Relaxed crystal structures

InGa3N4 (P-43m), relaxed in r2SCANh:
{"group": "P-43m", "cell": {"a": 4.611}, "sites": [["In", "1a", 0, 0, 0], ["Ga", "3c", 0, 0.5, 0.5], ["N", "4e", 0.2643, 0.2643, 0.2643]]}

In7Ga24VN32 (P-43m), relaxed in r2SCANh:
{"group": "P-43m", "cell": {"a": 9.199}, "sites": [["In", "1a", 0, 0, 0], ["In", "3c", 0, 0.5, 0.5], ["In", "3d", 0.5, 0, 0], ["Ga", "12i", 0.2504, 0.2504, 0.0003], ["Ga", "12i", 0.2521, 0.2521, 0.5006], ["V", "1b", 0.5, 0.5, 0.5], ["N", "4e", 0.3758, 0.3758, 0.3758], ["N", "4e", 0.8678, 0.8678, 0.8678], ["N", "12i", 0.1334, 0.1334, 0.3686], ["N", "12i", 0.3678, 0.3678, 0.8679]]}

In7Ga25N32 (P-43m), no spin, relaxed in r2SCANh:
{"group": "P-43m", "cell": {"a": 9.19}, "sites": [["In", "1a", 0, 0, 0], ["In", "3c", 0, 0.5, 0.5], ["In", "3d", 0.5, 0, 0], ["Ga", "12i", 0.2505, 0.2505, 0.0003], ["Ga", "12i", 0.2528, 0.2528, 0.5007], ["Ga", "1b", 0.5, 0.5, 0.5], ["N", "4e", 0.3773, 0.3773, 0.3773], ["N", "4e", 0.8677, 0.8677, 0.8677], ["N", "12i", 0.1338, 0.1338, 0.3688], ["N", "12i", 0.3679, 0.3679, 0.8678]]}

In7Ga24TiN32 (P-43m), relaxed in r2SCANh:
{"group": "P-43m", "cell": {"a": 9.214}, "sites": [["In", "1a", 0, 0, 0], ["In", "3c", 0, 0.5, 0.5], ["In", "3d", 0.5, 0, 0], ["Ga", "12i", 0.2501, 0.2501, 0.0005], ["Ga", "12i", 0.2508, 0.2508, 0.5023], ["Ti", "1b", 0.5, 0.5, 0.5], ["N", "4e", 0.379, 0.379, 0.379], ["N", "4e", 0.8676, 0.8676, 0.8676], ["N", "12i", 0.1342, 0.1342, 0.3689], ["N", "12i", 0.368, 0.368, 0.8679]]}

MnIn7Ga24N32 (P-43m), relaxed in r2SCANh:
{"group": "P-43m", "cell": {"a": 9.196}, "sites": [["Mn", "1a", 0, 0, 0], ["In", "1b", 0.5, 0.5, 0.5], ["In", "3c", 0, 0.5, 0.5], ["In", "3d", 0.5, 0, 0], ["Ga", "12i", 0.2476, 0.2476, 0.0009], ["Ga", "12i", 0.2496, 0.2496, 0.5003], ["N", "4e", 0.3677, 0.3677, 0.3677], ["N", "4e", 0.8755, 0.8755, 0.8755], ["N", "12i", 0.1322, 0.1322, 0.3679], ["N", "12i", 0.3665, 0.3665, 0.8686]]}

In7Ga24VN32 (P-43m), relaxed in r2SCAN:
{"group": "P-43m", "cell": {"a": 9.223}, "sites": [["In", "1a", 0, 0, 0], ["In", "3c", 0, 0.5, 0.5], ["In", "3d", 0.5, 0, 0], ["Ga", "12i", 0.2504, 0.2504, 0.0002], ["Ga", "12i", 0.2522, 0.2522, 0.5007], ["V", "1b", 0.5, 0.5, 0.5], ["N", "4e", 0.3763, 0.3763, 0.3763], ["N", "4e", 0.8676, 0.8676, 0.8676], ["N", "12i", 0.1336, 0.1336, 0.3685], ["N", "12i", 0.3678, 0.3678, 0.8678]]}

In7Ga24BN32 (P-43m), relaxed in r2SCANh:
{"group": "P-43m", "cell": {"a": 9.136}, "sites": [["In", "1a", 0, 0, 0], ["In", "3c", 0, 0.5, 0.5], ["In", "3d", 0.5, 0, 0], ["Ga", "12i", 0.2514, 0.2514, 0.0009], ["Ga", "12i", 0.2584, 0.2584, 0.5019], ["B", "1b", 0.5, 0.5, 0.5], ["N", "4e", 0.3944, 0.3944, 0.3944], ["N", "4e", 0.8674, 0.8674, 0.8674], ["N", "12i", 0.1368, 0.1368, 0.3704], ["N", "12i", 0.3682, 0.3682, 0.8674]]}

In7Ga24SiN32 (P-43m), relaxed in r2SCANh:
{"group": "P-43m", "cell": {"a": 9.187}, "sites": [["In", "1a", 0, 0, 0], ["In", "3c", 0, 0.5, 0.5], ["In", "3d", 0.5, 0, 0], ["Ga", "12i", 0.2507, 0.2507, 0.0007], ["Ga", "12i", 0.2535, 0.2535, 0.5029], ["Si", "1b", 0.5, 0.5, 0.5], ["N", "4e", 0.3876, 0.3876, 0.3876], ["N", "4e", 0.8674, 0.8674, 0.8674], ["N", "12i", 0.1357, 0.1357, 0.3696], ["N", "12i", 0.3682, 0.3682, 0.8676]]}

In7Ga24AlN32 (P-43m), relaxed in r2SCANh:
{"group": "P-43m", "cell": {"a": 9.182}, "sites": [["In", "1a", 0, 0, 0], ["In", "3c", 0, 0.5, 0.5], ["In", "3d", 0.5, 0, 0], ["Ga", "12i", 0.2507, 0.2507, 0.0003], ["Ga", "12i", 0.2537, 0.2537, 0.5006], ["Al", "1b", 0.5, 0.5, 0.5], ["N", "4e", 0.3804, 0.3804, 0.3804], ["N", "4e", 0.8676, 0.8676, 0.8676], ["N", "12i", 0.1343, 0.1343, 0.369], ["N", "12i", 0.368, 0.368, 0.8676]]}

ZnIn7Ga24N32 (P-43m), relaxed in r2SCANh:
{"group": "P-43m", "cell": {"a": 9.195}, "sites": [["Zn", "1a", 0, 0, 0], ["In", "1b", 0.5, 0.5, 0.5], ["In", "3c", 0, 0.5, 0.5], ["In", "3d", 0.5, 0, 0], ["Ga", "12i", 0.2465, 0.2465, 0.0002], ["Ga", "12i", 0.2494, 0.2494, 0.4998], ["N", "4e", 0.1268, 0.1268, 0.1268], ["N", "4e", 0.6322, 0.6322, 0.6322], ["N", "12i", 0.1322, 0.1322, 0.6322], ["N", "12i", 0.3669, 0.3669, 0.1316]]}

In7Ga24ZrN32 (P-43m), relaxed in r2SCANh:
{"group": "P-43m", "cell": {"a": 9.241}, "sites": [["In", "1a", 0, 0, 0], ["In", "3c", 0, 0.5, 0.5], ["In", "3d", 0.5, 0, 0], ["Ga", "12i", 0.2483, 0.2483, 0.4985], ["Ga", "12i", 0.2497, 0.2497, 0.9999], ["Zr", "1b", 0.5, 0.5, 0.5], ["N", "4e", 0.1323, 0.1323, 0.1323], ["N", "4e", 0.6284, 0.6284, 0.6284], ["N", "12i", 0.1327, 0.1327, 0.6319], ["N", "12i", 0.3679, 0.3679, 0.1322]]}

PbIn7Ga24N32 (P-43m), relaxed in r2SCANh:
{"group": "P-43m", "cell": {"a": 9.247}, "sites": [["Pb", "1a", 0, 0, 0], ["In", "1b", 0.5, 0.5, 0.5], ["In", "3c", 0, 0.5, 0.5], ["In", "3d", 0.5, 0, 0], ["Ga", "12i", 0.2504, 0.2504, 0.5001], ["Ga", "12i", 0.2521, 0.2521, 0.001], ["N", "4e", 0.3679, 0.3679, 0.3679], ["N", "4e", 0.8636, 0.8636, 0.8636], ["N", "12i", 0.1323, 0.1323, 0.3682], ["N", "12i", 0.3684, 0.3684, 0.8676]]}
